Relaxed surfaces of Sn7Ti6O26 (P21/c)

Miller indices refer to the conventional cell with roughly a = 33.4 Å, b = 4.7 Å, c = 5.6 Å, beta = 88.8°. A slab's termination, or an adsorbate's site, needn't be the most stable one. Unless it was free, the lattice is the bulk crystal's, which may come from another functional.

A (100) slab (52 O, 14 Sn and 12 Ti atoms), relaxed in r2SCAN:
78
Lattice="4.6475 0 0 0 5.6713 0 0 0 47.1569" pbc="T T F"
O 3.429 0.923 7.411
O 3.542 3.759 7.411
Ti 2.589 2.3 8.198
Ti 4.382 5.136 8.198
O 1.01 1.159 8.895
O 1.314 3.995 8.895
O 3.399 2.502 9.791
O 3.572 5.338 9.791
Ti 0.139 1.376 10.526
Ti 2.184 4.212 10.526
O 1.271 2.602 11.337
O 1.052 5.438 11.337
O 3.596 1.095 12.163
O 3.376 3.93 12.163
Ti 2.366 2.205 12.953
Ti 4.605 5.041 12.953
O 1.101 1.108 13.736
O 1.223 3.943 13.736
O 3.27 2.572 14.629
O 3.701 5.408 14.629
Sn 0.022 1.34 15.485
Sn 2.301 4.175 15.485
O 1.374 0.098 16.36
O 0.95 2.934 16.36
O 3.713 1.459 17.326
O 3.258 4.295 17.326
Sn 2.328 0.239 18.189
Sn 4.643 3.074 18.189
O 1.394 1.859 19.036
O 0.929 4.694 19.036
O 3.252 0.37 20.036
O 3.719 3.205 20.036
Sn 2.322 1.992 20.883
Sn 0.002 4.827 20.883
O 0.924 0.78 21.729
O 1.4 3.616 21.729
O 3.247 2.118 22.733
O 3.725 4.954 22.733
Sn 0 0.908 23.578
Sn 2.324 3.744 23.578
O 0.923 2.534 24.424
O 1.401 5.37 24.424
O 3.723 1.036 25.428
O 3.248 3.872 25.428
Sn 4.646 2.661 26.274
Sn 2.326 5.496 26.274
O 1.395 1.447 27.121
O 0.929 4.283 27.121
O 3.718 2.794 28.121
O 3.253 5.63 28.121
Sn 2.32 1.578 28.968
Sn 0.004 4.414 28.968
O 0.934 0.357 29.831
O 1.389 3.193 29.831
O 3.274 1.719 30.797
O 3.698 4.554 30.797
Sn 4.625 0.477 31.672
Sn 2.346 3.313 31.672
O 0.946 2.08 32.528
O 1.377 4.916 32.528
O 3.547 0.709 33.421
O 3.425 3.545 33.421
Ti 0.043 2.447 34.204
Ti 2.281 5.283 34.204
O 1.052 0.722 34.994
O 1.272 3.558 34.994
O 3.595 2.051 35.82
O 3.376 4.886 35.82
Ti 4.508 0.441 36.631
Ti 2.463 3.276 36.631
O 1.075 2.151 37.366
O 1.249 4.986 37.366
O 3.637 0.658 38.262
O 3.334 3.494 38.262
Ti 0.266 2.352 38.959
Ti 2.058 5.188 38.959
O 1.218 0.893 39.746
O 1.105 3.729 39.746

A (001) slab (104 O, 28 Sn and 24 Ti atoms), relaxed in r2SCAN with the first 64 atoms held:
156
Lattice="4.6475 0 0 0 33.2517 0 0 0 25.6745" pbc="T T F"
O 1.239 9.604 10.721
O 0.928 29.462 10.705
O 3.386 11.184 10.788
Sn 0 27.612 10.785
Sn 2.319 7.844 10.91
O 1.261 14.373 10.88
O 3.391 15.984 10.927
O 3.702 25.774 10.876
O 3.261 5.999 10.985
O 1.263 19.163 11.018
O 3.401 20.768 11.062
Ti 2.334 12.772 11.192
O 1.388 24.03 11.196
O 0.93 4.282 11.336
Ti 2.331 17.561 11.334
Sn 0.001 2.433 11.419
O 3.723 0.58 11.496
Ti 2.343 22.338 11.488
Ti 0.019 10.372 11.872
Sn 2.324 30.277 11.942
O 1.4 32.13 11.864
Ti 0.007 15.148 12.027
O 3.254 28.427 12.024
O 3.711 8.68 12.164
Ti 0.01 19.938 12.169
O 1.077 11.942 12.299
O 3.587 13.546 12.343
O 1.067 16.725 12.433
O 0.937 26.711 12.375
O 1.378 6.935 12.484
O 3.585 18.337 12.48
Sn 4.643 24.865 12.451
Sn 2.324 5.098 12.575
O 1.062 21.525 12.572
O 3.563 23.105 12.639
O 3.252 3.247 12.655
O 0.925 1.543 13.019
Sn 0 32.942 13.098
O 3.723 31.089 13.176
O 1.396 29.385 13.54
O 1.084 9.527 13.556
O 3.585 11.107 13.623
Sn 2.324 27.534 13.62
Sn 0.004 7.767 13.744
O 1.062 14.295 13.715
O 3.269 25.697 13.711
O 3.711 5.921 13.82
O 3.58 15.906 13.762
O 1.061 19.086 13.852
O 3.57 20.69 13.896
Ti 4.638 12.694 14.026
O 0.936 23.952 14.031
O 1.394 4.204 14.171
Ti 4.64 17.484 14.168
O 3.248 0.502 14.331
Sn 2.323 2.355 14.253
Ti 4.628 22.26 14.323
Ti 2.304 10.294 14.707
O 0.924 32.052 14.699
Sn 4.647 30.199 14.776
Ti 2.317 15.071 14.861
O 3.717 28.35 14.859
O 3.26 8.602 14.999
Ti 2.314 19.86 15.003
O 1.06 1.503 7.127
O 3.969 31.397 7.315
O 1.298 29.279 7.62
Sn 0.099 33.156 7.639
O 1.267 9.53 7.824
O 3.019 25.914 7.83
O 3.905 6.293 7.96
O 3.575 11.48 8.008
O 1.163 14.265 8.078
O 3.517 16.255 8.143
Sn 2.253 27.685 8.103
O 1.108 19.025 8.212
O 3.446 20.986 8.25
Sn 0.147 7.998 8.279
O 0.941 23.775 8.329
O 1.353 4.27 8.364
Sn 2.103 2.507 8.615
Ti 0.056 12.904 8.641
O 3.246 0.738 8.656
Ti 0.01 17.661 8.779
Ti 4.62 22.387 8.894
Sn 0.076 30.315 8.934
Ti 2.417 10.49 8.999
O 1.085 32.134 9.039
Ti 2.363 15.265 9.15
O 3.718 28.525 9.154
Ti 2.31 20.03 9.275
O 3.351 8.828 9.372
Sn 2.262 24.902 9.488
Sn 4.631 5.146 9.578
O 1.293 11.958 9.552
O 3.41 13.691 9.611
O 1.282 26.726 9.552
O 3.689 3.28 9.724
O 1.076 6.941 9.662
O 1.264 16.738 9.703
O 3.38 18.466 9.753
O 1.245 21.518 9.854
O 3.368 23.232 9.889
O 1.317 1.512 10.171
O 3.325 31.134 10.289
Sn 2.397 32.971 10.292
O 1.229 11.843 15.142
O 3.43 13.525 15.169
Sn 2.261 24.803 15.238
O 1.284 26.642 15.236
O 1.229 16.638 15.285
O 3.415 18.319 15.322
Sn 0.079 5.072 15.383
O 1.034 6.879 15.362
O 1.218 21.447 15.448
O 3.646 3.283 15.497
O 3.404 23.088 15.475
O 1.37 1.525 15.941
O 3.318 31.075 15.967
Sn 2.308 32.911 16.093
O 1.31 9.402 16.328
O 3.415 11.133 16.337
O 1.288 14.164 16.438
O 0.934 29.264 16.39
O 3.378 15.921 16.489
O 3.431 5.915 16.646
O 1.239 18.944 16.583
O 3.326 20.702 16.642
O 3.447 25.722 16.555
Sn 4.573 27.476 16.617
Sn 2.437 7.74 16.746
O 1.257 23.817 16.816
Ti 2.354 12.612 16.926
O 0.932 4.062 17.021
Sn 4.434 2.296 17.06
Ti 2.277 17.381 17.059
Ti 2.189 22.157 17.201
O 3.69 0.533 17.294
Ti 0.055 10.27 17.295
Ti 4.644 14.988 17.391
Sn 2.401 30.107 17.443
Ti 4.575 19.745 17.53
O 1.569 31.843 17.722
O 3.738 8.884 17.886
Sn 4.437 24.633 17.878
O 3.364 28.522 17.936
Sn 2.429 4.9 18.039
O 1.219 11.661 17.956
O 3.556 13.622 17.975
O 1.124 16.377 18.059
O 3.478 18.382 18.116
O 1.038 21.153 18.194
O 0.643 26.354 18.235
O 1.679 6.672 18.368
O 3.335 23.105 18.378
O 3.39 3.3 18.547

A (201) slab (104 O, 28 Sn and 24 Ti atoms), relaxed in r2SCAN with the first 64 atoms held:
156
Lattice="4.6475 0 0 0 34.8385 0 0 0 26.0224" pbc="T T F"
O 1.399 4.274 10.981
Ti 4.638 15.996 11.01
Ti 2.317 18.515 11.026
O 3.401 24.363 10.99
Sn 4.643 28.69 10.97
O 3.585 14.363 11.145
O 0.93 7.166 11.204
Sn 2.324 31.594 11.207
O 1.378 10.048 11.426
Sn 4.647 34.49 11.433
O 1.263 22.832 11.471
O 1.084 12.847 11.596
Sn 2.324 2.548 11.658
O 3.563 27.087 11.721
O 3.384 17.102 11.846
Sn 0.001 5.444 11.884
O 3.269 29.886 11.891
Sn 2.324 8.34 12.11
O 3.717 32.768 12.113
O 1.062 25.571 12.172
O 3.249 0.822 12.336
Sn 0.004 11.244 12.347
O 1.246 15.571 12.327
Ti 2.331 21.42 12.291
Ti 0.01 23.938 12.307
Ti 2.304 13.948 12.434
O 3.391 19.796 12.42
O 3.723 3.717 12.56
O 3.252 6.616 12.788
O 0.936 28.341 12.761
O 1.261 18.257 12.9
O 3.711 9.524 13.019
O 1.387 31.259 13.003
O 3.585 22.526 13.122
O 0.928 34.167 13.234
O 3.26 12.443 13.261
O 1.4 2.228 13.462
O 1.067 20.987 13.602
Ti 4.628 26.836 13.588
O 0.925 5.123 13.687
Ti 2.334 16.845 13.715
Ti 0.007 19.364 13.732
O 3.57 25.213 13.696
Sn 2.328 29.539 13.676
O 1.394 8.015 13.91
O 3.386 15.213 13.851
Sn 0 32.443 13.912
Sn 2.324 0.501 14.138
O 0.946 10.897 14.132
O 1.061 23.681 14.176
O 1.239 13.696 14.301
Sn 0 3.397 14.364
O 3.408 27.936 14.426
Sn 2.323 6.293 14.589
O 3.587 17.951 14.552
O 3.702 30.735 14.596
Sn 0 9.19 14.816
O 3.254 33.618 14.818
O 1.262 26.42 14.877
O 3.723 1.671 15.041
O 1.077 16.42 15.032
Ti 4.64 22.269 14.996
Ti 2.314 24.788 15.012
Sn 2.319 12.094 15.052
O 0.978 26.449 7.4
O 1.345 29.512 7.47
O 1.362 16.469 7.605
O 0.88 32.447 7.739
O 1.457 0.507 7.972
O 0.633 19.37 8.125
O 0.867 3.392 8.179
O 3.53 23.795 8.236
Sn 2.109 27.902 8.299
O 1.456 6.284 8.385
O 3.48 13.752 8.392
Ti 4.647 25.299 8.435
Ti 0.288 17.689 8.516
Sn 0.155 30.773 8.494
O 0.88 9.17 8.607
Ti 2.374 15.232 8.598
Sn 2.148 33.653 8.721
O 1.169 21.986 8.821
Sn 0.174 1.704 8.942
O 1.208 11.986 8.897
Sn 2.156 4.593 9.14
O 3.362 26.435 9.07
O 3.688 29.088 9.089
O 3.641 16.369 9.202
O 3.22 31.914 9.313
Sn 0.173 7.477 9.363
Ti 2.431 23.107 9.535
O 3.755 34.779 9.535
Sn 2.147 10.353 9.607
Ti 0.17 20.637 9.55
O 1.287 24.762 9.599
Ti 4.638 13.057 9.668
O 1.065 14.707 9.738
O 3.216 2.824 9.753
O 3.495 18.95 9.766
O 3.754 5.718 9.97
O 1.323 27.495 10.1
O 3.226 8.607 10.194
O 1.115 17.364 10.157
O 3.438 21.692 10.326
O 0.937 30.411 10.331
O 3.663 11.512 10.463
O 1.401 33.316 10.577
O 0.917 1.374 10.802
O 1.264 20.14 10.926
Ti 2.342 25.96 10.898
Ti 0.018 14.823 15.124
O 3.587 20.643 15.097
O 3.241 4.571 15.22
O 3.725 7.468 15.446
O 1.34 29.272 15.56
O 3.261 10.372 15.692
O 1.114 19.091 15.697
O 0.902 32.177 15.828
O 3.647 13.288 15.922
O 3.439 23.42 15.866
O 1.43 0.227 16.053
O 0.892 3.121 16.269
O 1.171 21.834 16.256
O 3.389 26.076 16.284
O 3.61 16.021 16.424
Ti 2.314 27.727 16.354
Sn 4.47 30.43 16.416
O 1.432 6.004 16.487
Ti 0.107 17.676 16.487
Ti 2.494 20.147 16.472
O 0.897 8.869 16.709
Sn 2.497 33.306 16.659
O 1.317 24.414 16.82
Sn 4.48 1.352 16.882
O 1.364 11.695 16.933
O 1.038 14.348 16.952
Sn 2.498 4.241 17.081
O 3.532 28.797 17.125
O 3.493 18.798 17.201
Sn 4.472 7.131 17.302
Ti 0.05 25.551 17.424
O 3.204 31.613 17.416
Sn 2.478 10.011 17.528
Ti 2.612 23.094 17.507
Ti 2.323 15.485 17.588
O 1.157 27.031 17.631
O 3.779 34.499 17.637
Sn 4.433 12.881 17.724
O 3.191 2.553 17.844
O 1.206 16.988 17.786
O 2.956 21.414 17.898
O 3.781 5.438 18.05
O 3.204 8.336 18.284
O 3.686 24.315 18.417
O 3.669 11.271 18.553
O 3.302 14.334 18.623
